Relaxed surfaces of AgBiS2 (Fd-3m)

Miller indices refer to the conventional cell with roughly a = 11.2 Å. A slab's termination, or an adsorbate's site, needn't be the most stable one. Unless it was free, the lattice is the bulk crystal's, which may come from another functional.

A (100) slab (8 Ag, 8 Bi and 16 S atoms), relaxed in r2SCAN+rVV10 with the first 16 atoms held:
32
Lattice="7.9209 0 0 0 7.9209 0 0 0 22.9194" pbc="T T F"
S 1.98 2.021 10.03
S 1.98 5.9 10.03
Bi 0 0 10.059
Bi 3.96 0 10.059
S 5.941 2.021 10.088
Ag 0 3.96 10.059
Ag 3.96 3.96 10.059
S 5.941 5.9 10.088
S 4.001 3.96 12.831
S 7.88 3.96 12.831
S 4.001 0 12.889
S 7.88 0 12.889
Bi 1.98 1.98 12.86
Ag 5.941 1.98 12.86
Bi 1.98 5.941 12.86
Ag 5.941 5.941 12.86
S 0.065 0 7.314
S 3.896 0 7.314
Ag 1.98 2.001 7.377
Bi 5.941 2.056 7.369
S 0.009 3.96 7.387
S 3.952 3.96 7.387
Ag 1.98 5.92 7.377
Bi 5.941 5.865 7.369
Ag 3.981 0 15.542
Ag 7.901 0 15.542
S 5.941 1.972 15.533
S 5.941 5.949 15.533
S 1.98 1.916 15.605
Bi 4.036 3.96 15.551
Bi 7.845 3.96 15.551
S 1.98 6.005 15.605

A (100) slab with O added as an adsorbate (8 Ag, 8 Bi, 1 O and 16 S atoms), relaxed in r2SCAN+rVV10 with the first 16 atoms held:
33
Lattice="7.9209 0 0 0 7.9209 0 0 0 22.9194" pbc="T T F"
S 0.065 0 6.064
S 3.896 0 6.064
Ag 1.98 2.001 6.127
Bi 5.941 2.056 6.119
S 0.009 3.96 6.137
S 3.952 3.96 6.137
Ag 1.98 5.92 6.127
Bi 5.941 5.865 6.119
Bi 0 0 8.809
Bi 3.96 0 8.809
S 1.98 2.021 8.78
S 5.941 2.021 8.838
Ag 0 3.96 8.809
Ag 3.96 3.96 8.809
S 1.98 5.9 8.78
S 5.941 5.9 8.838
S 3.988 0.008 11.619
S 7.877 0.016 11.616
Ag 5.933 5.952 11.615
Bi 1.971 1.92 11.718
Bi 1.969 5.971 11.711
S 7.842 3.953 12.046
S 4.02 3.961 12.054
Ag 5.931 1.862 12.265
S 5.948 6.295 14.318
Ag 4.277 0.382 14.359
Ag 7.581 0.404 14.38
S 1.953 6.261 14.373
S 1.97 1.462 14.465
Bi 7.85 4.361 14.646
Bi 3.998 4.347 14.656
O 1.991 3.073 14.84
S 5.907 2.341 14.906

A (100) slab with O added as an adsorbate (8 Ag, 8 Bi, 1 O and 16 S atoms), relaxed in r2SCAN+rVV10 with the first 16 atoms held:
33
Lattice="7.9209 0 0 0 7.9209 0 0 0 22.9194" pbc="T T F"
S 0.065 0 6.064
S 3.896 0 6.064
Ag 1.98 2.001 6.127
Bi 5.941 2.056 6.119
S 0.009 3.96 6.137
S 3.952 3.96 6.137
Ag 1.98 5.92 6.127
Bi 5.941 5.865 6.119
Bi 0 0 8.809
Bi 3.96 0 8.809
S 1.98 2.021 8.78
S 5.941 2.021 8.838
Ag 0 3.96 8.809
Ag 3.96 3.96 8.809
S 1.98 5.9 8.78
S 5.941 5.9 8.838
S 3.973 0.045 11.641
Ag 5.895 1.973 11.597
S 7.899 7.853 11.595
Bi 1.935 1.953 11.672
Bi 1.955 5.978 11.671
S 7.825 4.034 11.779
S 4.015 3.88 11.911
Ag 5.851 6.042 11.857
S 6.362 1.729 14.15
S 1.784 1.924 14.373
Bi 7.786 3.981 14.448
S 1.908 6.102 14.422
Ag 7.711 7.549 14.412
Ag 3.787 7.789 14.39
Bi 3.729 3.869 14.542
S 5.745 5.819 14.506
O 4.896 1.896 14.854

A (100) slab with O added as an adsorbate (8 Ag, 8 Bi, 1 O and 16 S atoms), relaxed in r2SCAN+rVV10 with the first 16 atoms held:
33
Lattice="7.9209 0 0 0 7.9209 0 0 0 22.9194" pbc="T T F"
S 0.065 0 6.064
S 3.896 0 6.064
Ag 1.98 2.001 6.127
Bi 5.941 2.056 6.119
S 0.009 3.96 6.137
S 3.952 3.96 6.137
Ag 1.98 5.92 6.127
Bi 5.941 5.865 6.119
Bi 0 0 8.809
Bi 3.96 0 8.809
S 1.98 2.021 8.78
S 5.941 2.021 8.838
Ag 0 3.96 8.809
Ag 3.96 3.96 8.809
S 1.98 5.9 8.78
S 5.941 5.9 8.838
Ag 5.943 1.897 11.433
S 3.997 7.908 11.645
S 7.894 7.906 11.646
Bi 1.983 1.928 11.748
Bi 1.982 5.978 11.687
Ag 5.942 6.001 11.717
S 4.017 3.982 11.853
S 7.873 3.981 11.857
S 5.948 2.167 13.982
S 1.981 1.807 14.412
S 5.947 5.827 14.407
S 1.988 6.104 14.412
Bi 3.985 3.984 14.496
Bi 7.91 3.982 14.5
Ag 0.011 7.736 14.453
Ag 3.958 7.737 14.452
O 5.943 0.967 15.019

A (100) slab with O added as an adsorbate (8 Ag, 8 Bi, 1 O and 16 S atoms), relaxed in r2SCAN+rVV10 with the first 16 atoms held:
33
Lattice="7.9209 0 0 0 7.9209 0 0 0 22.9194" pbc="T T F"
S 0.065 0 6.064
S 3.896 0 6.064
Ag 1.98 2.001 6.127
Bi 5.941 2.056 6.119
S 0.009 3.96 6.137
S 3.952 3.96 6.137
Ag 1.98 5.92 6.127
Bi 5.941 5.865 6.119
Bi 0 0 8.809
Bi 3.96 0 8.809
S 1.98 2.021 8.78
S 5.941 2.021 8.838
Ag 0 3.96 8.809
Ag 3.96 3.96 8.809
S 1.98 5.9 8.78
S 5.941 5.9 8.838
S 7.856 3.938 11.351
S 3.978 3.916 11.452
S 4.046 7.834 11.586
S 7.87 7.875 11.59
Bi 1.864 2.105 11.707
Bi 1.967 6.014 11.658
Ag 5.937 2.169 11.839
Ag 5.924 5.904 11.802
S 6.032 1.479 14.327
Ag 3.774 0.449 14.388
S 1.781 2.18 14.425
S 6.124 5.616 14.383
Ag 7.919 7.746 14.4
Bi 3.638 4.195 14.494
S 2.149 6.43 14.487
Bi 6.58 3.52 15.835
O 4.561 3.664 16.321

A (100) slab (8 Ag, 8 Bi and 16 S atoms), relaxed in r2SCAN+rVV10 with the first 16 atoms held:
32
Lattice="7.9209 0 0 0 7.9209 0 0 0 22.9194" pbc="T T F"
S 0.065 0 6.064
S 3.896 0 6.064
Ag 1.98 2.001 6.127
Bi 5.941 2.056 6.119
S 0.009 3.96 6.137
S 3.952 3.96 6.137
Ag 1.98 5.92 6.127
Bi 5.941 5.865 6.119
Bi 0 0 8.809
Bi 3.96 0 8.809
S 1.98 2.021 8.78
S 5.941 2.021 8.838
Ag 0 3.96 8.809
Ag 3.96 3.96 8.809
S 1.98 5.9 8.78
S 5.941 5.9 8.838
S 3.992 7.919 11.63
S 7.89 7.918 11.629
Bi 1.981 1.949 11.698
Ag 5.943 1.92 11.674
Bi 1.981 5.976 11.694
Ag 5.941 6.004 11.68
S 4.036 3.958 11.784
S 7.846 3.959 11.783
Ag 4.006 7.914 14.339
Ag 7.878 7.915 14.339
S 1.98 1.877 14.407
S 5.941 1.965 14.372
Bi 4.045 3.955 14.43
Bi 7.843 3.957 14.43
S 5.94 5.947 14.384
S 1.979 6.04 14.405

A (100) slab with S added as an adsorbate (8 Ag, 8 Bi and 17 S atoms), relaxed in r2SCAN+rVV10 with the first 16 atoms held:
33
Lattice="7.9209 0 0 0 7.9209 0 0 0 22.9194" pbc="T T F"
S 0.065 0 6.064
S 3.896 0 6.064
Ag 1.98 2.001 6.127
Bi 5.941 2.056 6.119
S 0.009 3.96 6.137
S 3.952 3.96 6.137
Ag 1.98 5.92 6.127
Bi 5.941 5.865 6.119
Bi 0 0 8.809
Bi 3.96 0 8.809
S 1.98 2.021 8.78
S 5.941 2.021 8.838
Ag 0 3.96 8.809
Ag 3.96 3.96 8.809
S 1.98 5.9 8.78
S 5.941 5.9 8.838
S 4.017 0.003 11.642
S 7.858 0.002 11.638
Ag 5.93 1.985 11.589
Bi 1.97 5.92 11.616
Ag 5.931 5.952 11.606
Bi 1.973 1.961 11.693
S 4.004 3.938 11.682
S 7.867 3.938 11.65
S 5.917 5.939 14.253
Ag 0.024 7.898 14.306
Ag 3.907 7.894 14.314
S 1.962 1.844 14.44
S 5.923 1.764 14.468
Bi 4.022 3.979 14.5
Bi 7.822 3.974 14.495
S 1.967 5.87 14.472
S 5.952 2.752 16.324

A (100) slab with S added as an adsorbate (8 Ag, 8 Bi and 17 S atoms), relaxed in r2SCAN+rVV10 with the first 16 atoms held:
33
Lattice="7.9209 0 0 0 7.9209 0 0 0 22.9194" pbc="T T F"
S 0.065 0 6.064
S 3.896 0 6.064
Ag 1.98 2.001 6.127
Bi 5.941 2.056 6.119
S 0.009 3.96 6.137
S 3.952 3.96 6.137
Ag 1.98 5.92 6.127
Bi 5.941 5.865 6.119
Bi 0 0 8.809
Bi 3.96 0 8.809
S 1.98 2.021 8.78
S 5.941 2.021 8.838
Ag 0 3.96 8.809
Ag 3.96 3.96 8.809
S 1.98 5.9 8.78
S 5.941 5.9 8.838
Ag 5.961 5.968 11.529
S 3.986 0.009 11.63
S 7.855 3.975 11.644
S 7.892 0.004 11.669
Bi 1.909 1.948 11.657
Bi 1.985 5.955 11.684
Ag 5.981 1.914 11.861
S 4.057 3.961 11.905
S 5.692 5.967 14.211
Ag 3.933 0.145 14.309
S 1.776 1.968 14.442
S 1.956 5.997 14.367
S 5.852 1.967 14.523
Bi 3.961 3.867 14.548
Bi 7.856 4.08 14.455
Ag 0.063 0.151 14.881
S 6.663 6.256 16.045

A (100) slab with S added as an adsorbate (8 Ag, 8 Bi and 17 S atoms), relaxed in r2SCAN+rVV10 with the first 16 atoms held:
33
Lattice="7.9209 0 0 0 7.9209 0 0 0 22.9194" pbc="T T F"
S 0.065 0 6.064
S 3.896 0 6.064
Ag 1.98 2.001 6.127
Bi 5.941 2.056 6.119
S 0.009 3.96 6.137
S 3.952 3.96 6.137
Ag 1.98 5.92 6.127
Bi 5.941 5.865 6.119
Bi 0 0 8.809
Bi 3.96 0 8.809
S 1.98 2.021 8.78
S 5.941 2.021 8.838
Ag 0 3.96 8.809
Ag 3.96 3.96 8.809
S 1.98 5.9 8.78
S 5.941 5.9 8.838
S 7.86 3.984 11.36
S 3.977 3.996 11.451
S 4.053 0.079 11.592
S 7.872 0.051 11.593
Bi 1.981 1.922 11.662
Bi 1.88 5.818 11.707
Ag 5.929 2.029 11.811
Ag 5.933 5.765 11.817
S 6.003 6.389 14.326
Ag 7.893 0.15 14.376
S 6.078 2.275 14.395
S 1.765 5.771 14.404
Ag 3.763 7.491 14.405
S 2.13 1.53 14.471
Bi 3.641 3.726 14.574
Bi 6.793 4.362 15.766
S 4.527 4.208 16.94

A (100) slab with S added as an adsorbate (8 Ag, 8 Bi and 17 S atoms), relaxed in r2SCAN+rVV10 with the first 16 atoms held:
33
Lattice="7.9209 0 0 0 7.9209 0 0 0 22.9194" pbc="T T F"
S 0.065 0 6.064
S 3.896 0 6.064
Ag 1.98 2.001 6.127
Bi 5.941 2.056 6.119
S 0.009 3.96 6.137
S 3.952 3.96 6.137
Ag 1.98 5.92 6.127
Bi 5.941 5.865 6.119
Bi 0 0 8.809
Bi 3.96 0 8.809
S 1.98 2.021 8.78
S 5.941 2.021 8.838
Ag 0 3.96 8.809
Ag 3.96 3.96 8.809
S 1.98 5.9 8.78
S 5.941 5.9 8.838
Ag 5.941 1.865 11.445
Bi 1.981 5.97 11.655
Ag 5.942 5.974 11.655
S 3.993 7.87 11.662
S 7.89 7.871 11.663
Bi 1.981 1.896 11.752
S 4.015 3.927 11.795
S 7.867 3.927 11.796
S 5.94 2.154 14.016
S 5.94 5.807 14.312
S 1.98 1.82 14.404
Bi 3.989 3.991 14.445
Bi 7.894 3.991 14.445
S 1.98 6.064 14.395
Ag 0.05 7.772 14.676
Ag 3.915 7.771 14.676
S 5.944 0.998 15.739

A (100) slab (8 Ag, 8 Bi and 16 S atoms), relaxed in HSE06+D4 with the first 16 atoms held:
32
Lattice="7.9209 0 0 0 7.9209 0 0 0 22.9194" pbc="T T F"
S 0.065 0 6.064
S 3.896 0 6.064
Ag 1.98 2.001 6.127
Bi 5.941 2.056 6.119
S 0.009 3.96 6.137
S 3.952 3.96 6.137
Ag 1.98 5.92 6.127
Bi 5.941 5.865 6.119
Bi 0 0 8.809
Bi 3.96 0 8.809
S 1.98 2.021 8.78
S 5.941 2.021 8.838
Ag 0 3.96 8.809
Ag 3.96 3.96 8.809
S 1.98 5.9 8.78
S 5.941 5.9 8.838
S 0.01 0 11.608
S 3.95 0 11.608
Ag 5.941 1.901 11.619
Ag 5.941 6.02 11.619
Bi 1.98 1.948 11.668
S 4.001 3.96 11.746
S 7.88 3.96 11.746
Bi 1.98 5.973 11.668
Ag 3.985 0 14.289
Ag 7.896 0 14.289
S 1.98 1.909 14.338
S 5.941 2.003 14.271
Bi 4.05 3.96 14.344
Bi 7.831 3.96 14.344
S 5.941 5.917 14.271
S 1.98 6.012 14.338

A (100) slab with O added as an adsorbate (8 Ag, 8 Bi, 1 O and 16 S atoms), relaxed in HSE06+D4 with the first 16 atoms held:
33
Lattice="7.9209 0 0 0 7.9209 0 0 0 22.9194" pbc="T T F"
S 0.065 0 6.064
S 3.896 0 6.064
Ag 1.98 2.001 6.127
Bi 5.941 2.056 6.119
S 0.009 3.96 6.137
S 3.952 3.96 6.137
Ag 1.98 5.92 6.127
Bi 5.941 5.865 6.119
Bi 0 0 8.809
Bi 3.96 0 8.809
S 1.98 2.021 8.78
S 5.941 2.021 8.838
Ag 0 3.96 8.809
Ag 3.96 3.96 8.809
S 1.98 5.9 8.78
S 5.941 5.9 8.838
S 3.96 0.012 11.585
S 7.918 0.021 11.579
Ag 5.943 5.918 11.553
Bi 1.979 1.887 11.688
Bi 1.98 5.966 11.671
S 3.981 3.975 12.003
S 7.897 3.963 12.005
Ag 5.946 1.832 12.117
S 5.965 6.266 14.208
S 1.963 6.247 14.316
Ag 4.254 0.316 14.378
Ag 7.628 0.337 14.384
S 1.983 1.463 14.403
Bi 4.025 4.33 14.56
Bi 7.876 4.356 14.558
S 5.916 2.328 14.696
O 2.01 3.054 14.784

A (100) slab with S added as an adsorbate (8 Ag, 8 Bi and 17 S atoms), relaxed in HSE06+D4 with the first 16 atoms held:
33
Lattice="7.9209 0 0 0 7.9209 0 0 0 22.9194" pbc="T T F"
S 0.065 0 6.064
S 3.896 0 6.064
Ag 1.98 2.001 6.127
Bi 5.941 2.056 6.119
S 0.009 3.96 6.137
S 3.952 3.96 6.137
Ag 1.98 5.92 6.127
Bi 5.941 5.865 6.119
Bi 0 0 8.809
Bi 3.96 0 8.809
S 1.98 2.021 8.78
S 5.941 2.021 8.838
Ag 0 3.96 8.809
Ag 3.96 3.96 8.809
S 1.98 5.9 8.78
S 5.941 5.9 8.838
Ag 5.942 1.792 11.42
Bi 1.982 5.983 11.618
Ag 5.947 6.002 11.598
S 0.011 7.889 11.632
S 3.949 7.891 11.629
Bi 1.981 1.922 11.716
S 3.979 3.946 11.762
S 7.903 3.946 11.764
S 5.943 2.219 13.935
S 5.943 5.789 14.212
S 1.984 1.87 14.34
S 1.984 6.067 14.342
Bi 3.981 4.021 14.356
Bi 7.903 4.023 14.359
Ag 0.076 7.787 14.579
Ag 3.893 7.788 14.572
S 5.945 0.971 15.561

A (100) slab with S added as an adsorbate (8 Ag, 8 Bi and 17 S atoms), relaxed in HSE06+D4 with the first 16 atoms held:
33
Lattice="7.9209 0 0 0 7.9209 0 0 0 22.9194" pbc="T T F"
S 0.065 0 6.064
S 3.896 0 6.064
Ag 1.98 2.001 6.127
Bi 5.941 2.056 6.119
S 0.009 3.96 6.137
S 3.952 3.96 6.137
Ag 1.98 5.92 6.127
Bi 5.941 5.865 6.119
Bi 0 0 8.809
Bi 3.96 0 8.809
S 1.98 2.021 8.78
S 5.941 2.021 8.838
Ag 0 3.96 8.809
Ag 3.96 3.96 8.809
S 1.98 5.9 8.78
S 5.941 5.9 8.838
Ag 5.933 2.002 11.565
S 7.902 3.919 11.643
Bi 1.972 5.923 11.578
Ag 5.931 5.973 11.559
S 3.977 7.903 11.61
S 7.9 7.9 11.609
Bi 1.973 1.961 11.667
S 3.971 3.918 11.665
S 5.93 5.895 14.149
Ag 0.042 0.005 14.251
Ag 3.891 0.006 14.255
S 5.928 1.775 14.448
S 1.967 1.878 14.364
Bi 4.032 3.986 14.416
Bi 7.826 3.981 14.411
S 1.971 5.837 14.392
S 5.953 2.828 16.256
